Relaxed point defects in NaMoSSe (P-1)

Each is one defect in a periodic cell, named by the atoms that it adds and removes. Nearby atoms may have rearranged, and its site needn't be the most stable one. Unless it was free, the lattice is the bulk crystal's, which may come from another functional.

Na in place of one Mo atom (Mo15Na17S16Se16, charge -4, atomic moments summing to 0.9 μB), relaxed in r2SCAN+rVV10:
64
Lattice="1.6235 -7.2918 -7.0109 -8.5897 -1.136 -7.0099 8.5626 5.028 -7.0057" pbc="T T T"
Mo -0.319 -4.779 -17.555
Mo 1.399 -0.993 -17.505
Se 1.554 -3.409 -16.213
Se -1.76 -3.283 -16.075
Se 5.049 -3.474 -15.951
S 3.13 -0.261 -15.888
S -3.481 -6.291 -15.833
S -0.061 -0.164 -15.839
Na 3.338 -2.214 -14.078
Na 6.739 -2.217 -14.097
Na -0.062 -2.252 -14.03
Na 10.123 -2.245 -14.033
Na 1.592 0.893 -14.001
Na -1.881 -5.363 -13.867
Na -5.141 -5.349 -13.89
Na -3.47 -2.298 -13.946
S -0.047 -4.356 -12.241
S 3.363 1.762 -12.196
Se -5.321 -7.424 -11.979
S -3.498 -4.137 -11.995
S 3.396 -4.114 -12.048
S -0.018 1.987 -12.027
Se 8.396 -1.269 -11.918
Se 1.598 -1.247 -11.947
Se -1.704 -1.108 -11.853
Se 5.111 -1.133 -11.845
Mo -5.569 -3.561 -10.555
Mo -1.466 -3.501 -10.565
Mo -0.111 -6.003 -10.532
Mo 1.454 -3.627 -10.548
Mo 5.274 -3.528 -10.539
Mo -3.657 0.142 -10.504
Mo 3.165 0.124 -10.496
Mo 0.16 0.241 -10.481
Mo 6.958 0.234 -10.464
Mo 4.904 2.494 -10.537
Mo 1.868 2.587 -10.53
Na -3.507 -6.19 -10.416
Se -3.539 -2.27 -9.231
Se 3.327 -2.276 -9.191
Se 6.799 3.892 -9.213
Se -6.894 -2.069 -9.074
Se 0.012 -2.13 -9.089
S 1.647 -5.345 -8.975
S 5.044 0.729 -8.983
S -1.782 0.753 -8.991
S -1.662 -5.21 -8.852
S 1.696 0.951 -8.822
Na -3.489 -4.253 -7.132
Na -0.084 -4.225 -7.008
Na -1.742 -1.178 -7.029
Na 1.7 -1.173 -7.016
Na -5.148 -1.12 -6.972
Na -0.012 1.939 -7.033
Na 6.792 1.955 -7.05
Na 3.377 1.869 -6.931
S 1.578 -3.253 -5.213
S 5.112 2.924 -5.201
S -1.741 -3.044 -5.019
Se -3.372 -0.192 -5.007
Se 3.336 -0.117 -4.913
Se 0.105 0.005 -4.873
Mo 0.173 -2.406 -3.508
Mo 1.924 1.426 -3.456

Na in place of one Se atom (Mo16Na17S16Se15, charge +1), relaxed in r2SCAN+rVV10:
64
Lattice="1.6235 -7.2918 -7.0109 -8.5897 -1.136 -7.0099 8.5626 5.028 -7.0057" pbc="T T T"
Mo -0.344 -4.778 -17.564
Mo 1.421 -1.002 -17.511
Se 1.528 -3.411 -16.218
Se -1.9 -3.286 -16.135
Se 5.105 -3.262 -16.091
S 3.311 -0.371 -16.009
S -3.559 -6.246 -15.877
S -0.054 -0.168 -15.844
Na -0.035 -2.302 -14.081
Na 3.338 -2.28 -14.077
Na -1.807 -5.346 -14.037
Na 6.762 -2.253 -14.017
Na 1.664 0.831 -14.034
Na 5.054 0.798 -14.017
Na -1.697 0.885 -14.029
Na -5.216 -5.577 -13.842
Na -3.163 -2.047 -13.751
S -0.112 -4.369 -12.2
S 3.374 -4.228 -12.173
S 3.348 1.882 -12.217
S -3.449 -4.141 -12.018
Se 1.608 -1.268 -11.989
S 0.002 2.033 -12.012
Se 8.432 -1.267 -11.934
Se 5.076 -1.145 -11.855
Se -5.17 -7.311 -11.763
Se -1.654 -1.095 -11.752
Mo 1.551 -3.67 -10.674
Mo 5.176 -3.593 -10.678
Mo -5.4 -3.649 -10.552
Mo 3.128 0.182 -10.641
Mo -0.284 -6 -10.496
Mo -3.285 -5.896 -10.466
Mo -1.527 -3.504 -10.508
Mo -3.665 0.129 -10.495
Mo 6.973 0.241 -10.491
Mo 0.189 0.257 -10.495
Mo 4.91 2.517 -10.542
Mo 1.889 2.641 -10.501
Se -3.516 -2.269 -9.211
Se 6.785 3.891 -9.198
Se -6.844 -2.124 -9.111
Se 0.19 -2.141 -9.094
S 5.003 0.678 -9.052
S 1.648 -5.342 -9.03
S -1.769 0.756 -9.002
S -1.732 -5.151 -8.814
S 1.76 0.915 -8.846
Na 3.57 -2.028 -8.73
Na -1.79 -1.192 -7.081
Na -5.135 -1.106 -7.064
Na -0.043 1.933 -7.065
Na 3.448 1.94 -7.064
Na -0.055 -4.217 -6.998
Na 1.434 -1.018 -6.804
S 1.64 -3.24 -5.203
S 5.12 2.876 -5.209
S -1.723 -3.022 -5.023
Se 3.37 -0.157 -4.949
Se -3.469 -0.114 -4.912
Se -0.007 0.015 -4.778
Mo 0.163 -2.406 -3.52
Mo 1.913 1.371 -3.517
Na -0.018 0.002 -0.033

Na in place of one Se atom (Mo16Na17S16Se15, charge +3), loosely relaxed in r2SCAN+rVV10:
64
Lattice="1.6235 -7.2918 -7.0109 -8.5897 -1.136 -7.0099 8.5626 5.028 -7.0057" pbc="T T T"
Mo -0.31 -4.781 -17.552
Mo 1.444 -0.971 -17.503
Se 1.567 -3.385 -16.211
Se -1.798 -3.294 -16.148
Se 5.101 -3.272 -16.093
S 3.329 -0.363 -15.993
S -3.543 -6.312 -15.821
S -0.044 -0.164 -15.827
Na -1.722 -5.344 -14.097
Na -0.077 -2.248 -14.068
Na 1.568 -5.317 -14.046
Na -3.435 -2.288 -14.031
Na 3.35 -2.286 -14.037
Na 6.739 -2.271 -13.993
Na 1.662 0.82 -14.017
Na 5.074 0.802 -13.986
S -3.497 -4.351 -12.187
S 3.447 -4.333 -12.191
S 3.351 1.827 -12.215
S -0.104 -4.248 -12.147
Se 1.63 -1.29 -11.964
S 0 2.108 -12.02
Se 8.452 -1.274 -11.883
Se -5.201 -7.301 -11.817
Se -1.735 -1.144 -11.808
Se 5.083 -1.144 -11.809
Mo 1.73 -3.729 -10.684
Mo -5.163 -3.665 -10.584
Mo -1.859 -3.644 -10.627
Mo 0.182 0.282 -10.645
Mo 4.913 2.522 -10.559
Mo -0.277 -5.966 -10.504
Mo -3.343 -5.946 -10.465
Mo 5.053 -3.543 -10.535
Mo -3.665 0.163 -10.464
Mo 3.159 0.17 -10.536
Mo 6.985 0.248 -10.468
Mo 1.9 2.645 -10.516
Se 3.13 -2.191 -9.158
Se 6.782 3.919 -9.196
Se -6.797 -2.176 -9.147
Se -3.399 -2.203 -9.129
S 1.624 -5.382 -9.032
S -1.694 0.693 -9.04
S 5.047 0.761 -9.013
Na -0.079 -2.029 -8.9
S 1.636 0.914 -8.876
S -1.765 -5.166 -8.834
Na 3.47 1.915 -7.117
Na 3.283 -4.241 -7.041
Na -5.22 -1.107 -6.994
Na 6.811 1.972 -6.988
Na -0.056 -4.417 -6.855
Na -1.88 -0.995 -6.817
Na 1.807 -0.975 -6.811
S 1.675 -3.17 -5.151
S 5.054 2.958 -5.138
S -1.706 -3.031 -5.031
Se 3.483 -0.155 -4.897
Se -3.496 -0.097 -4.89
Se 0.026 -0.012 -4.804
Mo 0.13 -2.426 -3.505
Mo 1.947 1.297 -3.481
Na 0.002 -0.018 -0.083

Na in place of one Se atom (Mo16Na17S16Se15, charge -1), relaxed in r2SCAN+rVV10:
64
Lattice="1.6235 -7.2918 -7.0109 -8.5897 -1.136 -7.0099 8.5626 5.028 -7.0057" pbc="T T T"
Mo -0.349 -4.791 -17.566
Mo 1.402 -1.001 -17.506
Se 1.506 -3.387 -16.195
Se -1.919 -3.3 -16.121
Se 5.096 -3.241 -16.101
S 3.295 -0.382 -15.996
S -3.571 -6.307 -15.873
S -0.064 -0.172 -15.827
Na -1.818 -5.35 -14.077
Na -0.036 -2.297 -14.01
Na 3.326 -2.311 -14.04
Na 6.733 -2.269 -13.984
Na 1.646 0.77 -13.963
Na 5.044 0.783 -13.981
Na -5.209 -5.492 -13.895
Na -3.229 -2.082 -13.824
S 3.33 1.926 -12.257
S -0.142 -4.414 -12.205
S 3.366 -4.301 -12.157
S -3.445 -4.148 -12.013
S -0.023 2.026 -12.026
Se 1.687 -1.321 -11.879
Se 8.411 -1.268 -11.925
Se -5.198 -7.261 -11.799
Se 5.048 -1.167 -11.798
Se -1.636 -1.125 -11.772
Mo 1.545 -3.78 -10.682
Mo 5.137 -3.656 -10.665
Mo -5.396 -3.666 -10.551
Mo 3.141 0.305 -10.599
Mo 4.915 2.56 -10.593
Mo -0.299 -6.036 -10.49
Mo -3.305 -5.9 -10.46
Mo -1.526 -3.531 -10.505
Mo -3.647 0.098 -10.492
Mo 6.959 0.232 -10.47
Mo 0.202 0.268 -10.492
Mo 1.864 2.704 -10.544
Se -3.507 -2.288 -9.198
Se 6.779 3.886 -9.183
Se -6.849 -2.168 -9.095
Se 0.214 -2.182 -9.077
S 1.638 -5.418 -9.024
Na 3.356 -2.022 -8.99
S -1.765 0.744 -9.004
S 4.981 0.747 -9.04
S 1.744 1.016 -8.857
S -1.74 -5.173 -8.804
Na -1.768 -1.205 -7.078
Na -5.148 -1.106 -7.071
Na -0.056 1.935 -7.058
Na -0.052 -4.221 -7.002
Na 3.442 1.929 -7.043
Na 6.849 1.989 -7.021
Na 8.544 5.011 -7.015
Na 1.486 -0.979 -6.845
S 1.629 -3.241 -5.196
S 5.11 2.86 -5.196
S -1.721 -3.048 -5.033
Se 3.379 -0.199 -4.94
Se -3.49 -0.104 -4.93
Se -0.025 -0.029 -4.806
Mo 0.152 -2.421 -3.514
Mo 1.903 1.299 -3.512

Na in place of one Se atom (Mo16Na17S16Se15, charge +2, atomic moments summing to 0.9 μB), relaxed in r2SCAN+rVV10:
64
Lattice="1.6235 -7.2918 -7.0109 -8.5897 -1.136 -7.0099 8.5626 5.028 -7.0057" pbc="T T T"
Mo -0.316 -4.776 -17.537
Mo 1.437 -0.976 -17.505
Se 1.569 -3.393 -16.212
Se -1.775 -3.259 -16.106
Se 5.091 -3.279 -16.098
S 3.311 -0.36 -15.994
S -3.501 -6.306 -15.823
S -0.032 -0.137 -15.827
Na -1.736 -5.33 -14.112
Na -0.071 -2.243 -14.067
Na 1.612 -5.299 -14.013
Na -3.456 -2.285 -14.039
Na 3.362 -2.277 -14.031
Na 6.74 -2.291 -13.987
Na 1.656 0.819 -14.004
Na 5.079 0.805 -13.983
S -3.535 -4.327 -12.177
S -0.169 -4.293 -12.19
S 3.351 1.811 -12.221
S 3.471 -4.23 -12.112
Se 1.632 -1.309 -11.966
S -0.01 2.082 -12.024
Se 8.446 -1.273 -11.881
Se -5.217 -7.306 -11.831
Se -1.723 -1.17 -11.811
Se 5.127 -1.133 -11.803
Mo 1.586 -3.741 -10.688
Mo -5.235 -3.66 -10.585
Mo -1.865 -3.665 -10.62
Mo 0.205 0.266 -10.642
Mo 4.911 2.522 -10.564
Mo -0.306 -5.987 -10.512
Mo -3.371 -5.948 -10.475
Mo 5.234 -3.539 -10.529
Mo -3.638 0.153 -10.469
Mo 3.167 0.151 -10.536
Mo 7.001 0.265 -10.467
Mo 1.894 2.638 -10.529
Se 3.16 -2.218 -9.163
Se 6.781 3.911 -9.208
Se -3.394 -2.212 -9.12
Se -6.8 -2.147 -9.138
S 1.591 -5.385 -9.03
S -1.68 0.691 -9.035
S 5.046 0.765 -9.016
Na -0.093 -2.025 -8.879
S 1.656 0.925 -8.88
S -1.785 -5.192 -8.838
Na 3.285 -4.24 -7.077
Na 3.447 1.926 -7.08
Na -5.218 -1.11 -7.001
Na 6.814 1.947 -6.992
Na -0.07 -4.423 -6.866
Na -1.873 -0.971 -6.807
Na 1.836 -0.995 -6.845
S 1.66 -3.196 -5.172
S 5.098 2.92 -5.162
S -1.694 -3.014 -5.029
Se -3.529 -0.106 -4.905
Se 3.462 -0.136 -4.891
Se 0.039 0.006 -4.818
Mo 0.163 -2.403 -3.512
Mo 1.945 1.346 -3.471
Na -0.012 -0.032 -0.08

Na in place of one S atom (Mo16Na17S15Se16, charge +1), loosely relaxed in r2SCAN+rVV10:
64
Lattice="1.6235 -7.2918 -7.0109 -8.5897 -1.136 -7.0099 8.5626 5.028 -7.0057" pbc="T T T"
Mo -0.325 -4.796 -17.562
Mo 1.423 -0.986 -17.531
Se 1.548 -3.396 -16.242
Se -1.777 -3.267 -16.141
Se 5.077 -3.232 -16.112
S 3.318 -0.358 -16.044
S -3.611 -6.322 -15.867
S -0.035 -0.134 -15.86
Na -1.775 -5.353 -14.117
Na -0.079 -2.255 -14.054
Na 3.32 -2.262 -14.05
Na 1.691 0.794 -14.05
Na 5.017 0.774 -14.084
Na 1.611 -5.325 -14.04
Na 6.739 -2.277 -14.013
Na -3.451 -2.211 -14.022
Na -0.035 3.582 -13.92
Na -4.851 -5.155 -13.771
S -0.15 -4.349 -12.263
S 3.354 1.789 -12.185
S 3.364 -4.139 -12.072
S -3.413 -4.084 -11.984
Se 8.46 -1.255 -11.971
Se 1.596 -1.241 -11.96
S 0.006 1.936 -11.984
Se -5.195 -7.279 -11.862
Se -1.705 -1.119 -11.794
Se 5.117 -1.119 -11.827
Mo -0.213 -6.012 -10.576
Mo -5.419 -3.616 -10.577
Mo 1.407 -3.642 -10.628
Mo 5.244 -3.548 -10.555
Mo -3.271 -5.889 -10.481
Mo -1.553 -3.532 -10.532
Mo -3.689 0.13 -10.496
Mo 3.166 0.132 -10.502
Mo 0.172 0.22 -10.451
Mo 7.001 0.257 -10.5
Mo 4.887 2.535 -10.526
Mo 1.888 2.624 -10.515
Se -3.537 -2.274 -9.209
Se 3.286 -2.35 -9.211
Se 6.831 3.966 -9.2
Se 0.034 -2.22 -9.054
Se -6.894 -2.092 -9.121
S -1.793 0.749 -8.997
S 5.062 0.755 -9.011
S -1.644 -5.196 -8.845
S 1.728 0.981 -8.811
Na 1.703 -5.17 -8.173
Na -5.159 -1.141 -7.037
Na -1.771 -1.104 -7.035
Na 1.701 -1.128 -7.031
Na 6.801 1.912 -7.03
Na 3.4 1.979 -7.02
Na -0.414 -4.075 -6.775
S 1.628 -3.268 -5.247
S 5.101 2.895 -5.203
S -1.795 -2.955 -4.979
Se 3.356 -0.116 -4.958
Se -3.499 -0.088 -4.943
Se 0.036 -0.007 -4.855
Mo 0.162 -2.395 -3.556
Mo 1.84 1.366 -3.548

Na in place of one S atom (Mo16Na17S15Se16, charge +3), loosely relaxed in r2SCAN+rVV10:
64
Lattice="1.6235 -7.2918 -7.0109 -8.5897 -1.136 -7.0099 8.5626 5.028 -7.0057" pbc="T T T"
Mo -0.28 -4.811 -17.58
Mo 1.434 -0.957 -17.539
Se 1.559 -3.382 -16.255
Se -1.755 -3.283 -16.17
Se 5.07 -3.26 -16.133
S 3.306 -0.299 -16.033
S -3.615 -6.368 -15.926
S -0.034 -0.131 -15.87
Na -1.808 -5.324 -14.085
Na 1.649 -5.316 -14.061
Na -0.057 -2.241 -14.082
Na 3.327 -2.23 -14.114
Na 1.699 0.764 -14.05
Na 6.727 -2.271 -14.007
Na -3.469 -2.217 -13.986
Na -4.989 -5.203 -13.894
Na 0.06 3.5 -13.811
S -0.064 -4.315 -12.274
S 3.345 1.795 -12.192
S 3.44 -4.11 -12.144
S -3.466 -4.135 -12.022
Se 8.493 -1.242 -11.994
S 0.018 1.833 -11.986
Se -5.199 -7.292 -11.85
Se 1.64 -1.281 -11.929
Se -1.692 -1.186 -11.818
Se 5.137 -1.121 -11.838
Mo -0.334 -6.044 -10.638
Mo 1.586 -3.723 -10.628
Mo -5.426 -3.551 -10.572
Mo -1.572 -3.611 -10.558
Mo 5.287 -3.568 -10.593
Mo -3.31 -5.897 -10.472
Mo 3.182 0.12 -10.504
Mo -3.554 0.19 -10.502
Mo 7.011 0.262 -10.515
Mo 4.889 2.505 -10.543
Mo 1.872 2.59 -10.513
Mo 0.171 0.16 -10.425
Se 3.35 -2.322 -9.229
Se -3.496 -2.246 -9.224
Se 6.809 3.999 -9.208
Se 0.072 -2.302 -9.086
Se -6.959 -2.017 -9.121
S 5.085 0.739 -9.018
S -1.754 0.794 -8.948
S -1.667 -5.231 -8.849
S 1.738 0.941 -8.811
Na 1.326 -5.533 -8.174
Na -3.531 -4.232 -7.072
Na -5.165 -1.158 -7.069
Na -1.764 -1.11 -7.057
Na 6.809 1.89 -7.066
Na 3.454 1.956 -7.067
Na 1.713 -1.124 -7.018
Na -0.387 -3.997 -6.788
S 1.634 -3.221 -5.231
S 5.164 2.91 -5.23
S -1.797 -2.951 -4.991
Se -3.552 -0.099 -4.976
Se -0.006 -0.001 -4.872
Se 3.331 -0.027 -4.899
Mo 0.152 -2.374 -3.558
Mo 1.628 1.519 -3.507

Na in place of one S atom (Mo16Na17S15Se16, charge -1, atomic moments summing to 1.8 μB), relaxed in r2SCAN+rVV10:
64
Lattice="1.6235 -7.2918 -7.0109 -8.5897 -1.136 -7.0099 8.5626 5.028 -7.0057" pbc="T T T"
Mo -0.302 -4.782 -17.575
Mo 1.42 -0.988 -17.527
Se 1.56 -3.396 -16.234
Se -1.753 -3.269 -16.136
Se 5.076 -3.26 -16.117
S 3.307 -0.369 -16.03
S -3.54 -6.314 -15.874
S -0.038 -0.136 -15.854
Na -1.774 -5.368 -14.061
Na 1.687 0.794 -14.058
Na 1.614 -5.324 -14.008
Na -3.443 -2.259 -14.045
Na -0.065 -2.273 -14.033
Na 3.336 -2.265 -14.038
Na 6.731 -2.261 -14.027
Na -0.146 3.534 -13.968
Na -4.948 -5.158 -13.833
S -0.14 -4.355 -12.245
S 3.347 1.764 -12.199
S 3.373 -4.132 -12.072
S -3.424 -4.115 -12.003
Se 1.607 -1.229 -11.951
Se 8.455 -1.248 -11.974
S 0.02 1.941 -12
Se -5.221 -7.289 -11.877
Se -1.686 -1.123 -11.819
Se 5.123 -1.117 -11.835
Mo -0.363 -6.035 -10.59
Mo -5.415 -3.639 -10.584
Mo 1.417 -3.563 -10.621
Mo 5.27 -3.54 -10.57
Mo -3.321 -5.913 -10.503
Mo -1.568 -3.536 -10.533
Mo -3.652 0.129 -10.52
Mo 3.175 0.13 -10.489
Mo 6.998 0.254 -10.495
Mo 4.883 2.511 -10.547
Mo 1.89 2.615 -10.527
Mo 0.167 0.23 -10.446
Se -3.538 -2.271 -9.213
Se 3.314 -2.31 -9.197
Se 6.793 3.931 -9.208
Se 0 -2.152 -9.057
Se -6.873 -2.095 -9.12
S -1.786 0.765 -9
S 5.063 0.753 -9.004
S -1.717 -5.207 -8.847
S 1.725 0.988 -8.808
Na 1.748 -5.427 -8.449
Na -3.524 -4.221 -7.077
Na -5.199 -1.141 -7.045
Na -1.759 -1.086 -7.008
Na 1.677 -1.125 -7.017
Na 6.778 1.875 -7.045
Na 3.381 1.963 -6.982
Na -0.312 -4.066 -6.895
S 1.612 -3.262 -5.231
S 5.124 2.907 -5.222
S -1.766 -2.983 -5.004
Se -3.545 -0.158 -4.975
Se 3.412 -0.172 -5
Se 0.043 0.033 -4.817
Mo 2.004 1.355 -3.588
Mo 0.155 -2.387 -3.546

Na in place of one S atom (Mo16Na17S15Se16, charge -3), loosely relaxed in r2SCAN+rVV10:
64
Lattice="1.6235 -7.2918 -7.0109 -8.5897 -1.136 -7.0099 8.5626 5.028 -7.0057" pbc="T T T"
Mo -0.287 -4.752 -17.561
Mo 1.422 -0.975 -17.484
Se 1.575 -3.383 -16.19
Se -1.745 -3.251 -16.103
Se 5.092 -3.268 -16.094
S 3.323 -0.375 -16.003
S -3.487 -6.293 -15.861
S -0.038 -0.098 -15.823
Na -3.473 -2.278 -14.052
Na -5.158 -5.267 -13.966
Na -1.804 -5.345 -13.959
Na 1.605 -5.304 -14.009
Na 3.349 -2.253 -13.993
Na -0.068 -2.205 -14.036
Na 6.768 -2.232 -14.026
Na 1.69 0.807 -14.046
Na 0.038 3.714 -13.713
S -0.096 -4.239 -12.26
S 3.338 1.746 -12.185
S -3.472 -4.133 -12.046
S 3.335 -4.101 -12.005
S 0.026 1.927 -11.975
Se 1.597 -1.25 -11.881
Se 8.436 -1.226 -11.936
Se -5.216 -7.277 -11.827
Se -1.685 -1.09 -11.833
Se 5.128 -1.105 -11.822
Mo -0.469 -5.97 -10.731
Mo -5.413 -3.653 -10.582
Mo -1.581 -3.511 -10.559
Mo 5.285 -3.517 -10.56
Mo -3.325 -5.9 -10.521
Mo 1.394 -3.577 -10.502
Mo 3.18 0.131 -10.455
Mo -3.635 0.158 -10.523
Mo 4.874 2.494 -10.55
Mo 1.896 2.616 -10.506
Mo 0.16 0.248 -10.398
Mo 6.984 0.275 -10.445
Se -3.531 -2.266 -9.216
Se 3.316 -2.281 -9.173
Se 6.789 3.987 -9.21
Se -6.85 -2.076 -9.117
Se -0.037 -2.113 -9.041
S -1.793 0.79 -8.976
S 5.062 0.783 -8.957
S -1.705 -5.203 -8.904
Na 1.536 -5.942 -8.782
S 1.736 0.994 -8.773
Na -3.464 -4.193 -7.071
Na -5.197 -1.132 -7.069
Na 6.785 1.961 -7.054
Na -0.164 -4.112 -6.986
Na -1.737 -1.068 -6.97
Na 1.674 -1.131 -6.999
Na 3.356 1.963 -6.898
S 1.596 -3.252 -5.192
S 5.139 2.943 -5.213
S -1.747 -3.005 -5.013
Se -3.59 -0.22 -4.989
Se 3.426 -0.198 -4.982
Se 0.057 0.075 -4.835
Mo 2.106 1.387 -3.599
Mo 0.15 -2.367 -3.528

Na in place of one S atom (Mo16Na17S15Se16, charge +2, atomic moments summing to 0.9 μB), loosely relaxed in r2SCAN+rVV10:
64
Lattice="1.6235 -7.2918 -7.0109 -8.5897 -1.136 -7.0099 8.5626 5.028 -7.0057" pbc="T T T"
Mo -0.294 -4.812 -17.577
Mo 1.431 -0.972 -17.54
Se 1.557 -3.393 -16.255
Se -1.756 -3.285 -16.162
Se 5.071 -3.238 -16.119
S 3.311 -0.32 -16.041
S -3.614 -6.353 -15.913
S -0.03 -0.142 -15.867
Na -1.803 -5.339 -14.083
Na -0.063 -2.252 -14.069
Na 3.316 -2.241 -14.097
Na 1.7 0.768 -14.052
Na 6.734 -2.274 -14.011
Na -3.459 -2.213 -13.986
Na -4.985 -5.196 -13.892
Na 0.067 3.53 -13.823
S -0.078 -4.326 -12.267
S 3.353 1.784 -12.193
S 3.427 -4.12 -12.129
S -3.452 -4.12 -12.017
Se 8.489 -1.247 -12.002
S 0.025 1.869 -11.979
Se -5.193 -7.282 -11.857
Se 1.636 -1.26 -11.945
Se -1.677 -1.154 -11.807
Se 5.138 -1.119 -11.844
Mo -0.333 -6.073 -10.643
Mo 1.562 -3.672 -10.634
Mo -5.43 -3.571 -10.573
Mo -1.552 -3.586 -10.553
Mo 5.277 -3.555 -10.585
Mo -3.298 -5.895 -10.48
Mo 3.193 0.129 -10.5
Mo -3.605 0.166 -10.508
Mo 7.016 0.254 -10.517
Mo 4.878 2.525 -10.529
Mo 1.892 2.607 -10.515
Mo 0.196 0.18 -10.434
Se -3.51 -2.263 -9.228
Se 3.345 -2.305 -9.229
Se 6.815 3.97 -9.197
Se 0.066 -2.277 -9.071
Se -6.948 -2.047 -9.12
S 5.09 0.746 -9.014
S -1.763 0.765 -8.974
S -1.652 -5.224 -8.854
S 1.75 0.964 -8.807
Na 1.316 -5.5 -8.214
Na -3.532 -4.241 -7.082
Na -5.165 -1.162 -7.074
Na -1.773 -1.111 -7.055
Na 6.817 1.897 -7.053
Na 3.449 1.967 -7.059
Na 1.714 -1.124 -7.024
Na 0.01 1.963 -7.045
Na -0.396 -3.992 -6.789
S 1.629 -3.237 -5.237
S 5.146 2.902 -5.226
S -1.804 -2.954 -4.981
Se -3.56 -0.12 -4.982
Se 3.339 -0.052 -4.916
Se 0 -0.017 -4.87
Mo 0.153 -2.388 -3.555
Mo 1.663 1.479 -3.51

Na in place of one S atom (Mo16Na17S15Se16, charge -2, atomic moments summing to 0.9 μB), loosely relaxed in r2SCAN+rVV10:
64
Lattice="1.6235 -7.2918 -7.0109 -8.5897 -1.136 -7.0099 8.5626 5.028 -7.0057" pbc="T T T"
Mo -0.292 -4.759 -17.559
Mo 1.416 -0.972 -17.499
Se 1.569 -3.38 -16.2
Se 5.084 -3.255 -16.103
Se -1.747 -3.247 -16.114
S 3.31 -0.364 -16.006
S -3.498 -6.293 -15.858
S -0.041 -0.103 -15.831
Na -1.799 -5.34 -14
Na 1.606 -5.308 -14.006
Na -5.119 -5.234 -13.953
Na 3.344 -2.257 -13.996
Na -0.071 -2.217 -14.034
Na 6.762 -2.243 -14.022
Na 1.689 0.805 -14.042
Na 0.059 3.693 -13.712
S -0.122 -4.28 -12.249
S 3.344 1.765 -12.184
S -3.462 -4.136 -12.039
S 3.341 -4.111 -12.013
S 0.024 1.924 -11.972
Se 1.6 -1.234 -11.901
Se 8.441 -1.231 -11.947
Se -5.223 -7.279 -11.846
Se -1.686 -1.102 -11.82
Se 5.126 -1.104 -11.823
Mo -0.428 -5.999 -10.656
Mo -5.409 -3.657 -10.591
Mo 5.281 -3.52 -10.56
Mo -3.344 -5.9 -10.509
Mo 1.385 -3.571 -10.539
Mo -1.588 -3.52 -10.547
Mo 3.182 0.139 -10.464
Mo -3.64 0.151 -10.515
Mo 6.992 0.276 -10.467
Mo 4.889 2.524 -10.548
Mo 1.892 2.619 -10.508
Mo 0.165 0.24 -10.403
Se -3.534 -2.269 -9.214
Se 3.311 -2.283 -9.185
Se 6.802 3.976 -9.186
Se -6.846 -2.084 -9.117
Se -0.036 -2.124 -9.042
S -1.79 0.786 -8.977
S 5.066 0.787 -8.98
S -1.733 -5.199 -8.88
S 1.737 1 -8.782
Na 1.572 -5.928 -8.731
Na -3.49 -4.197 -7.06
Na -5.174 -1.132 -7.075
Na -0.198 -4.093 -6.977
Na -1.733 -1.065 -6.977
Na 1.676 -1.124 -7.005
Na 5.12 -1.132 -7.045
Na 6.79 1.946 -7.039
Na 3.36 1.96 -6.907
S 1.596 -3.249 -5.202
S 5.133 2.932 -5.209
S -1.751 -2.992 -5.014
Se -3.583 -0.168 -5.005
Se 3.424 -0.196 -4.979
Se 0.057 0.067 -4.816
Mo 2.09 1.381 -3.587
Mo 0.151 -2.367 -3.531

Mo in place of one Na atom (Mo17Na15S16Se16, charge +1), loosely relaxed in r2SCAN+rVV10:
64
Lattice="1.6235 -7.2918 -7.0109 -8.5897 -1.136 -7.0099 8.5626 5.028 -7.0057" pbc="T T T"
Mo -0.294 -4.777 -17.556
Mo 1.451 -0.985 -17.591
Se 1.595 -3.364 -16.278
Se 5.08 -3.245 -16.159
Se -1.725 -3.259 -16.107
S 3.308 -0.377 -16.072
S -0.006 -0.131 -15.914
S -3.554 -6.174 -15.714
Na 1.667 0.793 -14.05
Na 1.61 -5.309 -14.007
Na -3.509 -2.267 -13.974
Na 3.357 -2.264 -14.02
Na 6.76 -2.303 -14.018
Na -0.062 -2.247 -14.028
Na -1.755 0.765 -14.049
Na 5.07 0.801 -14.028
Na -0.073 3.769 -13.987
Na -1.826 -5.293 -13.908
S 3.342 1.75 -12.222
S -0.05 -4.32 -12.109
Se -5.184 -7.164 -12.037
S -3.4 -4.088 -11.996
Se 8.438 -1.281 -11.964
S 0.013 1.966 -12.026
S 3.372 -4.151 -11.94
Se 1.603 -1.289 -11.864
Se 5.103 -1.14 -11.802
Se -1.713 -1.111 -11.745
Mo -5.381 -3.625 -10.591
Mo 4.9 2.503 -10.577
Mo 1.904 2.626 -10.558
Mo -0.36 -6.045 -10.515
Mo -3.304 -5.883 -10.506
Mo -1.561 -3.523 -10.46
Mo 5.291 -3.538 -10.521
Mo 3.156 0.165 -10.499
Mo 7.011 0.245 -10.519
Mo 1.515 -3.614 -10.407
Mo -3.613 0.175 -10.397
Mo 0.165 0.259 -10.434
Se 6.787 3.836 -9.261
Se -3.536 -2.254 -9.159
Se -6.872 -2.167 -9.129
S 1.5 -5.561 -9.014
Se 3.393 -2.392 -9.046
Se 0.008 -2.099 -9.01
S 5.068 0.753 -9.02
S -1.744 0.824 -8.927
S -1.775 -5.217 -8.806
S 1.734 1.041 -8.816
Mo 2.968 -4.499 -7.62
Na -5.194 -1.12 -7.063
Na -0.142 -4.194 -6.953
Na -1.761 -1.112 -7.003
Na 3.427 1.962 -6.996
Na 1.7 -1.12 -6.945
S 1.793 -3.313 -5.348
S 5.136 2.861 -5.164
S -1.738 -3.033 -5.069
Se -3.511 -0.138 -4.949
Se 3.359 -0.057 -4.828
Se 0.041 0.026 -4.82
Mo 0.193 -2.416 -3.628
Mo 1.823 1.42 -3.344
